Relaxed structures from a DFT study of these cases:
- the reaction Hf(NMe2)4 → C8H23HfN4* + H* (by C-H scission; Hf(NMe2)4 = tetrakis(dimethylamido)hafnium) at a full inhibitor layer of 3-hexyne (bound by hexyne → C6H9* + ½ H2; 3.4 per nm²), less one molecule per cell, on bare W(110)
- tetrakis(dimethylamido)hafnium adsorbed on a full inhibitor layer of 3-hexyne (bound by hexyne → C6H9* + ½ H2; 3.4 per nm²), less one molecule per cell, on bare W(110)
- the reaction Hf(NMe2)4 → Hf(NMe2)3* + NMe2* (Hf(NMe2)4 = tetrakis(dimethylamido)hafnium) at a full inhibitor layer of 3-hexyne (bound by hexyne → C6H9* + ½ H2; 3.4 per nm²), less one molecule per cell, on bare W(110)
- the reaction Hf(NMe2)4 → Hf(NMe2)3* + NMe2* (Hf(NMe2)4 = tetrakis(dimethylamido)hafnium) at a full inhibitor layer of 3-hexyne (bound by hexyne → C6H9* + ½ H2; 3.4 per nm²) on bare W(110)
- tetrakis(dimethylamido)hafnium adsorbed on a full inhibitor layer of 3-hexyne (bound by hexyne → C6H9* + ½ H2; 3.4 per nm²) on bare W(110)
- the reaction Hf(NMe2)4 → C8H23HfN4* + H* (by C-H scission; Hf(NMe2)4 = tetrakis(dimethylamido)hafnium) at a full inhibitor layer of 3-hexyne (bound by hexyne → C6H9* + ½ H2; 3.4 per nm²) on bare W(110)

They can include metastable forms and reference structures, such as a clean host or a free molecule. Learned potentials proposed many of the starting structures, and made any amorphous part.

A slab (C32H60HfN4W84), relaxed in r2SCAN+rVV10 with the first 42 atoms held:
181
Lattice="12.9382 0 0 -5.9863 11.47 0 0 0 30" pbc="T T F"
W 3.862 0.273 6
W 11.586 0.819 6
W 6.373 1.365 6
W 1.159 1.912 6
W 8.883 2.458 6
W 3.669 3.004 6
W -1.545 3.55 6
W 6.179 4.096 6
W 0.965 4.643 6
W 8.69 5.189 6
W 3.476 5.735 6
W -1.738 6.281 6
W 5.986 6.827 6
W 0.772 7.374 6
W 8.497 7.92 6
W 3.283 8.466 6
W -1.931 9.012 6
W 5.793 9.558 6
W 0.579 10.104 6
W -4.635 10.651 6
W 3.09 11.197 6
W 0 0 8.235
W 7.724 0.546 8.235
W 2.51 1.092 8.235
W 10.235 1.639 8.235
W 5.021 2.185 8.235
W -0.193 2.731 8.235
W 7.531 3.277 8.235
W 2.317 3.823 8.235
W 10.042 4.37 8.235
W 4.828 4.916 8.235
W -0.386 5.462 8.235
W 7.338 6.008 8.235
W 2.124 6.554 8.235
W -3.09 7.101 8.235
W 4.635 7.647 8.235
W -0.579 8.193 8.235
W 7.145 8.739 8.235
W 1.931 9.285 8.235
W -3.283 9.832 8.235
W 4.441 10.378 8.235
W -0.772 10.924 8.235
W 6.377 1.379 10.447
W -1.738 6.285 10.449
W 8.499 7.916 10.416
W 3.864 0.296 10.468
W 11.569 0.797 10.487
W 1.155 1.917 10.489
W 8.893 2.439 10.456
W 3.671 3.023 10.452
W -1.531 3.564 10.488
W 6.172 4.089 10.483
W 0.974 4.654 10.493
W 8.694 5.176 10.478
W 3.468 5.737 10.473
W 5.985 6.821 10.493
W 0.755 7.37 10.507
W 3.302 8.464 10.517
W -1.938 9.012 10.47
W 5.806 9.559 10.469
W 0.569 10.115 10.463
W -4.628 10.639 10.463
W 3.076 11.179 10.479
W 7.724 0.519 12.631
W 2.522 1.083 12.634
W 10.023 4.301 12.636
W -3.096 7.046 12.611
W 7.132 8.727 12.627
W -3.254 9.86 12.593
W -0.772 10.916 12.617
W 0.07 0.034 12.723
W 10.209 1.65 12.654
W 5.008 2.146 12.699
W -0.221 2.73 12.679
W 7.557 3.27 12.654
W 2.301 3.825 12.661
W 4.83 4.91 12.682
W -0.469 5.526 12.738
W 7.331 5.975 12.654
W 4.659 7.653 12.709
W -0.577 8.262 12.663
W 2.158 6.568 12.777
W 1.878 9.264 12.761
W 4.48 10.363 12.779
H -4.069 8.466 13.632
C 9.422 0.399 14.233
C 5.843 3.47 14.16
C 0.56 4.023 14.18
C 6.627 4.663 14.239
C 1.283 5.237 14.194
C 6.228 10.143 14.159
C 2.724 10.634 14.157
C 5.564 8.883 14.295
C -2.156 5.822 14.449
H -3.182 6.435 14.395
H 10.33 4.801 14.704
H -0.491 7.967 14.841
C 5.294 2.358 14.921
H -0.67 2.451 14.936
C 1.918 6.22 15.03
C 2.157 9.591 14.98
C 6.95 11.121 14.951
H -2.225 8.315 15.18
H 6.042 1.673 15.306
C -0.072 3.302 15.345
H 2.868 8.835 15.299
H -4.265 9.874 15.309
H 3.353 3.14 15.4
H 3.871 5.386 15.392
H 12.297 0.372 15.462
H 7.434 6.232 15.477
H 1.25 6.97 15.45
C -1.357 7.753 15.544
C 9.707 0.96 15.619
H 10.505 1.707 15.568
H 8.234 4.694 15.622
C 7.241 5.154 15.553
H 8.197 2.499 15.682
N -1.609 6.342 15.672
H 5.133 7.277 15.658
C 5.606 8.258 15.689
H 0.307 10.507 15.662
C 4.114 2.499 15.842
H -0.822 3.963 15.793
C -4.821 10.676 15.803
H 1.568 2.062 15.948
C 3.048 5.839 15.949
H 6.669 8.065 15.876
H 1.872 0.017 15.989
H 3.667 1.516 16.015
C 1.136 9.9 16.043
H 7.626 0.918 16.2
C 8.472 1.6 16.238
H 10.073 0.144 16.253
C 0.849 2.735 16.405
H 3.426 6.719 16.473
H -1.039 8.192 16.498
H 0.726 8.98 16.454
H 2.75 5.113 16.717
H 4.38 2.919 16.822
C 6.482 4.851 16.838
H 5.482 5.284 16.841
H 4.001 9.251 16.8
H -5.151 10.298 16.781
H 1.394 3.526 16.924
H -3.739 8.024 16.871
C 5.074 9.071 16.865
H 5.572 10.04 16.927
H 1.591 10.435 16.889
H 6.385 3.774 16.977
H 0.276 2.173 17.145
H 8.636 1.866 17.283
H 9.987 3.716 17.332
H 11.033 2.357 17.747
H 7.035 5.253 17.69
H 7.767 7.466 17.744
Hf -1.556 6.052 17.762
H 5.269 8.533 17.797
C 8.819 7.766 17.863
H 1.21 5.934 17.952
H 1.743 7.614 18.036
C 10.594 3.284 18.143
N -3.334 6.71 18.468
H -4.112 8.682 18.473
N -1.344 4.224 18.592
C 1.143 6.85 18.553
N -0.238 7.248 18.723
H 9.897 3.007 18.95
H 0.117 9.313 19.005
H 0.005 2.804 19.389
H 1.63 6.638 19.518
C -0.385 8.462 19.49
H -1.442 8.71 19.605
C -0.541 3.714 19.678
H 8.019 5.97 19.661
C 9.059 6.315 19.752
H 0.189 4.46 19.995
H 9.648 5.507 20.189
H -1.162 3.456 20.549
H 9.059 7.156 20.462
H 0.051 8.358 20.494

A slab (C24H36W84), relaxed in r2SCAN+rVV10 with the first 42 atoms held:
144
Lattice="12.9382 0 0 -5.9863 11.47 0 0 0 25" pbc="T T F"
W 3.862 0.273 6
W 11.586 0.819 6
W 6.373 1.365 6
W 1.159 1.912 6
W 8.883 2.458 6
W 3.669 3.004 6
W -1.545 3.55 6
W 6.179 4.096 6
W 0.965 4.643 6
W 8.69 5.189 6
W 3.476 5.735 6
W -1.738 6.281 6
W 5.986 6.827 6
W 0.772 7.374 6
W 8.497 7.92 6
W 3.283 8.466 6
W -1.931 9.012 6
W 5.793 9.558 6
W 0.579 10.104 6
W -4.635 10.651 6
W 3.09 11.197 6
W 0 0 8.235
W 7.724 0.546 8.235
W 2.51 1.092 8.235
W 10.235 1.639 8.235
W 5.021 2.185 8.235
W -0.193 2.731 8.235
W 7.531 3.277 8.235
W 2.317 3.823 8.235
W 10.042 4.37 8.235
W 4.828 4.916 8.235
W -0.386 5.462 8.235
W 7.338 6.008 8.235
W 2.124 6.554 8.235
W -3.09 7.101 8.235
W 4.635 7.647 8.235
W -0.579 8.193 8.235
W 7.145 8.739 8.235
W 1.931 9.285 8.235
W -3.283 9.832 8.235
W 4.441 10.378 8.235
W -0.772 10.924 8.235
W 6.369 1.379 10.442
W -1.743 6.285 10.445
W 8.508 7.906 10.441
W 3.863 0.291 10.478
W 11.564 0.798 10.49
W 1.158 1.913 10.493
W 8.889 2.437 10.454
W 3.668 3.023 10.458
W -1.539 3.556 10.478
W 6.172 4.091 10.488
W 0.975 4.653 10.493
W 8.687 5.172 10.472
W 3.473 5.736 10.471
W 5.989 6.823 10.497
W 0.764 7.378 10.49
W 3.305 8.467 10.51
W -1.932 9.015 10.469
W 5.805 9.561 10.474
W 0.569 10.118 10.458
W -4.631 10.637 10.463
W 3.077 11.183 10.477
W 7.713 0.525 12.621
W 2.523 1.081 12.64
W 10.028 4.381 12.607
W -3.079 7.081 12.587
W -0.592 8.201 12.632
W 7.145 8.731 12.634
W -3.282 9.833 12.606
W -0.773 10.903 12.616
W 0.063 0.034 12.724
W 10.2 1.667 12.66
W 5.009 2.148 12.704
W -0.22 2.739 12.675
W 7.551 3.273 12.651
W 2.319 3.813 12.685
W 4.843 4.921 12.685
W -0.429 5.485 12.669
W 7.368 5.99 12.676
W 4.661 7.657 12.708
W 1.866 9.265 12.737
W 2.169 6.568 12.764
W 4.454 10.377 12.785
C 9.381 0.387 14.235
C 5.84 3.478 14.162
C 0.532 4.029 14.202
C 6.633 4.662 14.238
C 1.247 5.251 14.169
C 6.224 10.162 14.162
C 2.658 10.639 14.173
C 5.553 8.909 14.276
C 5.27 2.382 14.931
C 1.986 9.612 14.943
C 1.798 6.293 15.001
C 6.968 11.123 14.951
H -0.799 2.643 15.12
H -4.289 9.801 15.248
H 6.005 1.697 15.343
H 1.062 7.024 15.33
H 10.451 1.817 15.431
H 3.329 3.204 15.366
C -0.105 3.437 15.449
H 7.544 6.214 15.414
H 2.632 8.847 15.362
H 0.188 10.733 15.378
H 12.352 0.394 15.475
C 7.253 5.162 15.543
C 9.725 1.008 15.58
H 4.937 7.331 15.592
H 8.038 2.342 15.702
H 8.204 4.63 15.66
H 3.646 5.394 15.651
C 5.501 8.263 15.656
C 4.076 2.557 15.829
C 0.782 9.915 15.804
C -4.783 10.641 15.756
H -0.753 4.211 15.88
H 6.532 7.965 15.882
H 0.123 9.046 15.886
H -4.032 11.422 15.895
H 3.605 1.588 16.012
H 1.406 2.03 16.048
C 2.822 5.983 16.058
H 10.226 0.25 16.19
C 8.523 1.579 16.315
H 7.789 0.805 16.536
C 0.819 2.832 16.491
H 3.227 6.902 16.486
H 3.965 9.458 16.649
H 5.439 5.45 16.718
H 4.333 2.989 16.805
C 6.423 4.993 16.807
C 4.99 9.123 16.806
H 1.071 10.204 16.824
H -5.079 10.288 16.754
H 1.506 3.569 16.904
H 2.387 5.418 16.892
H 5.615 10.007 16.938
H 6.284 3.935 17.032
H 8.83 2.041 17.257
H 0.231 2.412 17.311
H 6.936 5.454 17.654
H 5.019 8.55 17.736

A slab (C32H60HfN4W84), relaxed in r2SCAN+rVV10 with the first 42 atoms held:
181
Lattice="12.9382 0 0 -5.9863 11.47 0 0 0 30" pbc="T T F"
W 3.862 0.273 6
W 11.586 0.819 6
W 6.373 1.365 6
W 1.159 1.912 6
W 8.883 2.458 6
W 3.669 3.004 6
W -1.545 3.55 6
W 6.179 4.096 6
W 0.965 4.643 6
W 8.69 5.189 6
W 3.476 5.735 6
W -1.738 6.281 6
W 5.986 6.827 6
W 0.772 7.374 6
W 8.497 7.92 6
W 3.283 8.466 6
W -1.931 9.012 6
W 5.793 9.558 6
W 0.579 10.104 6
W -4.635 10.651 6
W 3.09 11.197 6
W 0 0 8.235
W 7.724 0.546 8.235
W 2.51 1.092 8.235
W 10.235 1.639 8.235
W 5.021 2.185 8.235
W -0.193 2.731 8.235
W 7.531 3.277 8.235
W 2.317 3.823 8.235
W 10.042 4.37 8.235
W 4.828 4.916 8.235
W -0.386 5.462 8.235
W 7.338 6.008 8.235
W 2.124 6.554 8.235
W -3.09 7.101 8.235
W 4.635 7.647 8.235
W -0.579 8.193 8.235
W 7.145 8.739 8.235
W 1.931 9.285 8.235
W -3.283 9.832 8.235
W 4.441 10.378 8.235
W -0.772 10.924 8.235
W 6.374 1.383 10.441
W 3.676 3.029 10.447
W 8.504 7.899 10.45
W -4.637 10.635 10.45
W 3.865 0.293 10.459
W 11.566 0.795 10.494
W 1.163 1.912 10.483
W 8.89 2.44 10.46
W -1.539 3.551 10.469
W 6.179 4.092 10.491
W 0.977 4.657 10.489
W 8.693 5.185 10.483
W 3.476 5.739 10.471
W -1.738 6.292 10.463
W 5.991 6.825 10.498
W 0.771 7.378 10.49
W 3.298 8.467 10.514
W -1.932 9 10.467
W 5.804 9.558 10.473
W 0.564 10.107 10.463
W 3.072 11.185 10.477
W -3.304 9.871 12.545
W 7.715 0.53 12.627
W 2.525 1.087 12.619
W 10.048 4.387 12.61
W -0.387 5.427 12.65
W 7.133 8.739 12.647
W -0.781 10.915 12.592
W 0.042 0.046 12.729
W 10.205 1.678 12.66
W 5.013 2.15 12.689
W -0.205 2.73 12.671
W 7.553 3.276 12.666
W 2.339 3.802 12.669
W 4.853 4.924 12.685
W 7.381 5.996 12.692
W -3.079 7.07 12.688
W 4.658 7.655 12.7
W -0.636 8.227 12.701
W 2.174 6.558 12.761
W 1.843 9.254 12.753
W 4.442 10.374 12.771
C 9.386 0.405 14.233
C 5.805 3.478 14.162
C 0.619 3.96 14.231
C 1.221 5.249 14.169
C 6.211 10.157 14.163
C 2.69 10.637 14.156
C 6.619 4.655 14.263
C 5.513 8.919 14.282
N -1.95 7.8 14.499
H -2.696 9.825 14.652
C 5.201 2.377 14.914
C 2.086 9.583 14.948
H -1.253 5.889 15.036
C 1.853 6.243 15.005
C 6.771 11.233 14.957
H 0.038 2.214 15.323
H 3.286 3.274 15.286
H 1.184 7.038 15.329
H 2.773 8.831 15.324
C -2.449 8.924 15.25
H 12.002 0.415 15.378
H 5.92 1.694 15.365
H -4.047 11.147 15.447
H 10.446 1.819 15.457
C -1.615 6.812 15.492
H 0.29 10.638 15.508
C 9.691 1.032 15.587
H 8.009 2.376 15.598
C 0.347 3.241 15.552
C 7.197 5.092 15.615
H 3.727 5.374 15.624
H 7.434 6.162 15.568
H 4.734 7.405 15.588
H 8.171 4.593 15.706
C 5.399 8.269 15.656
H 3.405 1.604 15.816
C 3.956 2.549 15.751
H -3.357 8.665 15.843
H 6.391 7.85 15.861
H -1.635 9.367 15.888
C 0.965 9.87 15.905
C -5.02 11.009 15.925
H -1.656 3.956 15.969
H 1.301 3.14 16.082
C 2.842 5.836 16.066
H -2.496 6.512 16.109
H 0.377 8.957 16.059
H 10.137 0.271 16.237
H -0.78 7.16 16.156
C 8.473 1.645 16.262
H -5.037 10.002 16.365
H 7.726 0.887 16.5
C -0.689 3.868 16.475
H 3.163 6.703 16.651
H 4.003 9.584 16.699
H 0.904 0.257 16.752
H 4.16 2.893 16.778
C 6.354 4.781 16.844
H -0.381 4.861 16.809
H 2.42 5.109 16.776
H 5.403 5.314 16.831
C 4.994 9.152 16.835
H 6.143 3.714 16.899
H 1.319 10.196 16.894
H 5.699 9.973 16.977
H 8.758 2.152 17.19
H 4.951 0.326 17.336
H -2.624 11.02 17.264
H -0.829 3.242 17.362
H 6.885 5.058 17.757
H 8.87 6.394 17.793
H 7.411 7.388 17.776
Hf -1.972 8.311 17.85
H 4.979 8.555 17.753
H 0.775 7.593 17.95
C -1.779 11.246 17.926
H 0.76 5.873 18.348
C 8.312 7.154 18.357
N -1.213 10.033 18.501
N -3.82 8.338 18.594
H 3.828 0.449 18.707
C 0.446 6.863 18.701
H 7.482 9.651 18.798
N -0.993 6.931 18.914
H 0.649 10.908 18.966
H 7.994 6.688 19.3
C -4.548 9.348 19.334
C -0.153 10.327 19.441
H -3.926 10.229 19.488
H -1.213 4.932 19.552
H 0.995 7.082 19.627
H 0.274 9.407 19.84
C -1.445 5.954 19.882
H -2.522 6.034 20.031
H 8.085 8.966 20.318
H -0.535 10.92 20.283
H -0.955 6.108 20.853

A slab (C32H60HfN4W84), relaxed in r2SCAN+rVV10 with the first 42 atoms held:
181
Lattice="12.9382 0 0 -5.9863 11.47 0 0 0 30" pbc="T T F"
W 3.862 0.273 6
W 11.586 0.819 6
W 6.373 1.365 6
W 1.159 1.912 6
W 8.883 2.458 6
W 3.669 3.004 6
W -1.545 3.55 6
W 6.179 4.096 6
W 0.965 4.643 6
W 8.69 5.189 6
W 3.476 5.735 6
W -1.738 6.281 6
W 5.986 6.827 6
W 0.772 7.374 6
W 8.497 7.92 6
W 3.283 8.466 6
W -1.931 9.012 6
W 5.793 9.558 6
W 0.579 10.104 6
W -4.635 10.651 6
W 3.09 11.197 6
W 0 0 8.235
W 7.724 0.546 8.235
W 2.51 1.092 8.235
W 10.235 1.639 8.235
W 5.021 2.185 8.235
W -0.193 2.731 8.235
W 7.531 3.277 8.235
W 2.317 3.823 8.235
W 10.042 4.37 8.235
W 4.828 4.916 8.235
W -0.386 5.462 8.235
W 7.338 6.008 8.235
W 2.124 6.554 8.235
W -3.09 7.101 8.235
W 4.635 7.647 8.235
W -0.579 8.193 8.235
W 7.145 8.739 8.235
W 1.931 9.285 8.235
W -3.283 9.832 8.235
W 4.441 10.378 8.235
W -0.772 10.924 8.235
W 6.374 1.383 10.441
W 3.676 3.03 10.447
W 3.865 0.293 10.459
W 11.566 0.795 10.493
W 1.163 1.912 10.484
W 8.89 2.44 10.461
W -1.538 3.552 10.468
W 6.18 4.093 10.49
W 0.977 4.657 10.489
W 8.693 5.185 10.484
W 3.476 5.738 10.472
W -1.739 6.292 10.464
W 5.99 6.825 10.499
W 0.771 7.378 10.49
W 8.504 7.899 10.45
W 3.298 8.467 10.514
W -1.932 9.001 10.468
W 5.805 9.558 10.474
W 0.564 10.107 10.463
W -4.636 10.634 10.45
W 3.072 11.185 10.477
W -3.303 9.871 12.546
W 7.714 0.529 12.627
W 2.525 1.088 12.618
W 10.048 4.387 12.61
W 7.132 8.738 12.647
W -0.78 10.916 12.59
W 0.041 0.046 12.729
W 10.204 1.678 12.659
W 5.013 2.151 12.686
W -0.206 2.73 12.671
W 7.554 3.275 12.666
W 2.338 3.802 12.67
W 4.853 4.924 12.686
W -0.387 5.427 12.651
W 7.382 5.996 12.693
W -3.077 7.072 12.689
W 4.658 7.654 12.7
W -0.634 8.226 12.701
W 2.174 6.558 12.763
W 1.844 9.254 12.753
W 4.444 10.373 12.77
C 9.387 0.404 14.232
C 5.804 3.477 14.162
C 0.617 3.956 14.232
C 1.225 5.243 14.169
C 6.217 10.153 14.164
C 2.69 10.637 14.156
C 6.619 4.653 14.263
C 5.511 8.92 14.281
N -1.945 7.804 14.5
H -2.667 9.835 14.646
C 5.2 2.374 14.912
C 2.092 9.581 14.948
H -1.255 5.892 15.041
C 1.853 6.24 15.005
C 6.774 11.234 14.956
C -2.437 8.931 15.25
H 0.021 2.216 15.322
H 3.287 3.275 15.286
H 1.181 7.033 15.33
H 2.782 8.83 15.319
H 12.003 0.411 15.38
H 5.918 1.69 15.36
H -4.041 11.146 15.433
H 10.451 1.819 15.451
C -1.615 6.817 15.496
H 0.299 10.635 15.524
C 9.693 1.035 15.585
H 8.009 2.378 15.585
C 0.342 3.238 15.552
C 7.197 5.09 15.615
H 3.73 5.376 15.62
H 7.428 6.161 15.57
H 4.723 7.409 15.585
C 3.954 2.545 15.747
H 8.173 4.597 15.704
C 5.393 8.27 15.655
H 3.401 1.601 15.804
H -3.348 8.681 15.839
H 6.382 7.845 15.861
H -1.621 9.367 15.89
C 0.977 9.867 15.914
C -5.011 11.02 15.919
H -1.654 3.97 15.977
H 1.296 3.126 16.08
C 2.844 5.835 16.064
H -2.5 6.518 16.108
H 0.391 8.953 16.075
H 10.137 0.276 16.237
H -0.782 7.164 16.163
C 8.477 1.654 16.256
H -5.031 10.019 16.375
H 7.731 0.898 16.504
C -0.686 3.873 16.479
H 3.163 6.702 16.65
H 0.922 0.28 16.734
H 4.004 9.594 16.696
H 4.157 2.88 16.777
C 6.357 4.77 16.844
H -0.368 4.863 16.814
H 2.426 5.105 16.774
H 5.4 5.293 16.831
C 4.991 9.153 16.834
H 6.156 3.701 16.897
H 1.342 10.193 16.9
H 5.702 9.967 16.98
H 8.763 2.172 17.177
H -2.605 11.026 17.247
H 4.97 0.329 17.338
H -0.828 3.247 17.365
H 6.886 5.051 17.758
H 8.857 6.401 17.785
H 7.398 7.396 17.785
H 4.965 8.555 17.751
Hf -1.972 8.313 17.854
C -1.768 11.25 17.919
H 0.774 7.624 17.981
H 0.768 5.897 18.35
C 8.305 7.159 18.356
N -1.213 10.037 18.502
N -3.825 8.342 18.587
H 3.831 0.455 18.694
C 0.445 6.879 18.717
H 7.481 9.657 18.81
N -0.996 6.935 18.921
H 0.652 10.901 18.98
H 7.997 6.69 19.301
C -4.543 9.353 19.336
H -1.212 4.93 19.537
H -3.918 10.233 19.482
C -0.16 10.331 19.451
H 0.985 7.085 19.651
C -1.45 5.947 19.875
H 0.256 9.411 19.861
H -2.529 6.02 20.015
H 8.1 8.972 20.323
H -0.545 10.934 20.284
H -0.97 6.092 20.852
